Relaxed crystal structures

YHfN2 (R-3m), relaxed in PBEsol:
{"group": "R-3m", "cell": {"a": 3.275, "c": 16.303}, "sites": [["Y", "3a", 0, 0, 0], ["Hf", "3b", 0, 0, 0.5], ["N", "6c", 0, 0, 0.2421]]}

Zr6C2N (P-3m1), relaxed in r2SCAN:
{"group": "P-3m1", "cell": {"a": 6.629, "c": 16.211}, "sites": [["Zr", "2c", 0, 0, 0.2451], ["Zr", "2d", "1/3", "2/3", 0.4255], ["Zr", "2d", "1/3", "2/3", 0.9103], ["Zr", "6i", 0.5081, 0.4919, 0.2484], ["Zr", "6i", 0.1749, 0.8251, 0.58], ["Zr", "6i", 0.843, 0.157, 0.9148], ["C", "2d", "1/3", "2/3", 0.6648], ["C", "6i", 0.8337, 0.1663, 0.167], ["N", "1a", 0, 0, 0], ["N", "3f", 0.5, 0, 0.5]]}

Y6C2N (C2/m), relaxed in r2SCAN:
{"group": "C2/m", "cell": {"a": 15.897, "b": 3.58, "c": 7.338, "beta": 105.45}, "sites": [["Y", "4i", 0.159, 0, 0.0969], ["Y", "4i", 0.172, 0, 0.5669], ["Y", "4i", 0.4943, 0, 0.7689], ["C", "4i", 0.3358, 0, 0.6711], ["N", "2a", 0, 0, 0]]}
